Relaxed surfaces of ZnCu3Mn2Ge2Se8 (P-4)

Miller indices refer to the conventional cell with roughly a = 5.7 Å, c = 11.2 Å. A slab's termination, or an adsorbate's site, needn't be the most stable one. Unless it was free, the lattice is the bulk crystal's, which may come from another functional.

A (001) slab (3 Cu, 2 Ge, 2 Mn, 8 Se and 1 Zn atoms, net moment 9 μB), relaxed in r2SCAN with the first 9 atoms held:
16
Lattice="5.7079 0 0 0 5.7079 0 0 0 25.5163" pbc="T T F"
Cu 2.854 2.854 7.12
Se 1.343 1.212 7.181
Se 4.365 4.496 7.181
Mn 0 2.854 8.58
Ge 2.854 0 8.668
Se 4.257 1.448 10.145
Se 1.451 4.26 10.145
Zn 0 0 11.508
Cu 2.854 2.854 11.508
Se 1.454 1.433 12.868
Se 4.254 4.275 12.868
Ge 0 2.854 14.334
Mn 2.854 0 14.45
Se 4.201 1.652 15.83
Se 1.507 4.056 15.83
Cu 0 0 15.872

A (001) slab with O added as an adsorbate (6 Cu, 4 Ge, 4 Mn, 1 O, 16 Se and 2 Zn atoms, net moment 18.5 μB), relaxed in r2SCAN with the first 18 atoms held:
33
Lattice="5.7079 5.7079 0 -5.7079 5.7079 0 0 0 25.5163" pbc="T T F"
Cu 0 0 7.133
Cu 0 5.708 7.133
Se -1.513 1.646 7.181
Se 1.513 4.062 7.181
Se -1.513 7.354 7.181
Se 1.513 9.77 7.181
Mn -2.854 5.708 8.578
Mn 2.854 5.708 8.578
Ge 0 2.854 8.667
Ge 0 8.562 8.667
Se 1.448 1.451 10.145
Se -1.448 4.257 10.145
Se 1.448 7.159 10.145
Se -1.448 9.965 10.145
Zn 0 0 11.508
Cu -2.854 2.854 11.508
Cu 2.854 2.854 11.508
Zn 0 5.708 11.508
Se -4.084 4.454 12.846
Se 4.151 7.032 12.799
Se -1.297 7.31 12.813
Se 1.241 4.072 12.892
Ge -2.733 5.996 14.231
Mn -0.235 2.772 14.496
Mn 0.313 8.687 14.5
Cu 2.653 3.813 14.751
Ge 3.513 6.159 15.028
Se -3.95 7.393 15.622
O -1.266 1.806 15.744
Se -1.451 4.765 15.716
Se 1.392 6.93 15.939
Cu -2.986 3.078 15.995
Se -1.171 9.975 16.067

A (001) slab (6 Cu, 4 Ge, 4 Mn, 16 Se and 2 Zn atoms, net moment 18.6 μB), relaxed in r2SCAN with the first 18 atoms held:
32
Lattice="5.7079 5.7079 0 -5.7079 5.7079 0 0 0 25.5163" pbc="T T F"
Cu 0 0 7.133
Cu 0 5.708 7.133
Se -1.513 1.646 7.181
Se 1.513 4.062 7.181
Se -1.513 7.354 7.181
Se 1.513 9.77 7.181
Mn -2.854 5.708 8.578
Mn 2.854 5.708 8.578
Ge 0 2.854 8.667
Ge 0 8.562 8.667
Se 1.448 1.451 10.145
Se -1.448 4.257 10.145
Se 1.448 7.159 10.145
Se -1.448 9.965 10.145
Zn 0 0 11.508
Cu -2.854 2.854 11.508
Cu 2.854 2.854 11.508
Zn 0 5.708 11.508
Se 1.37 4.202 12.838
Se 4.083 6.963 12.782
Se -4.131 4.379 12.872
Se -1.372 7.255 12.853
Mn -0.177 2.805 14.223
Ge -2.785 5.89 14.265
Mn 0.183 8.669 14.544
Cu 2.434 3.566 14.873
Ge 3.872 6.594 15.244
Se -4.162 7.2 15.644
Se -1.349 4.662 15.684
Se 1.452 6.946 15.877
Cu -2.868 3.024 15.992
Se 4.319 4.346 15.972

A (001) slab with O2H added as an adsorbate (6 Cu, 4 Ge, 1 H, 4 Mn, 2 O, 16 Se and 2 Zn atoms, net moment 19 μB), relaxed in r2SCAN with the first 18 atoms held:
35
Lattice="5.7079 5.7079 0 -5.7079 5.7079 0 0 0 25.5163" pbc="T T F"
Cu 0 0 7.133
Cu 0 5.708 7.133
Se -1.513 1.646 7.181
Se 1.513 4.062 7.181
Se -1.513 7.354 7.181
Se 1.513 9.77 7.181
Mn -2.854 5.708 8.578
Mn 2.854 5.708 8.578
Ge 0 2.854 8.667
Ge 0 8.562 8.667
Se 1.448 1.451 10.145
Se -1.448 4.257 10.145
Se 1.448 7.159 10.145
Se -1.448 9.965 10.145
Zn 0 0 11.508
Cu -2.854 2.854 11.508
Cu 2.854 2.854 11.508
Zn 0 5.708 11.508
Se -1.367 1.527 12.823
Se 1.328 9.856 12.819
Se 1.587 4.413 12.864
Se -1.552 7.056 12.887
Ge 2.937 5.914 14.289
Mn 0.221 2.894 14.422
Mn -0.154 8.585 14.457
Cu -3.058 3.722 14.708
Ge -2.365 5.997 14.945
Se 1.79 7.376 15.673
Se 4.196 4.686 15.806
O -1.288 7.32 15.81
Se -4.394 6.907 15.93
Cu 2.568 3.093 15.978
Se -1.179 4.171 16.052
H -0.29 6.597 17.234
O -1.085 7.16 17.233

A (001) slab with O2H added as an adsorbate (6 Cu, 4 Ge, 1 H, 4 Mn, 2 O, 16 Se and 2 Zn atoms, net moment 18.2 μB), relaxed in r2SCAN with the first 18 atoms held:
35
Lattice="5.7079 5.7079 0 -5.7079 5.7079 0 0 0 25.5163" pbc="T T F"
Cu 0 0 7.133
Cu 0 5.708 7.133
Se -1.513 1.646 7.181
Se 1.513 4.062 7.181
Se -1.513 7.354 7.181
Se 1.513 9.77 7.181
Mn -2.854 5.708 8.578
Mn 2.854 5.708 8.578
Ge 0 2.854 8.667
Ge 0 8.562 8.667
Se 1.448 1.451 10.145
Se -1.448 4.257 10.145
Se 1.448 7.159 10.145
Se -1.448 9.965 10.145
Zn 0 0 11.508
Cu -2.854 2.854 11.508
Cu 2.854 2.854 11.508
Zn 0 5.708 11.508
Se -1.417 7.129 12.812
Se -1.409 1.465 12.857
Se 1.433 4.26 12.863
Se -4.171 4.424 12.861
Ge 2.887 5.72 14.105
Ge -3.336 6.396 14.291
Mn 0.01 8.651 14.283
Cu 1.66 2.892 15.045
Se 3.798 4.067 15.547
Se 1.681 7.169 15.572
Cu -2.155 2.91 15.933
Se -2.689 5.191 16.311
Se 0.009 2.41 16.606
Mn -0.389 4.719 16.913
O 0.647 5.469 18.232
O -0.398 5.069 19.169
H -0.814 5.921 19.369
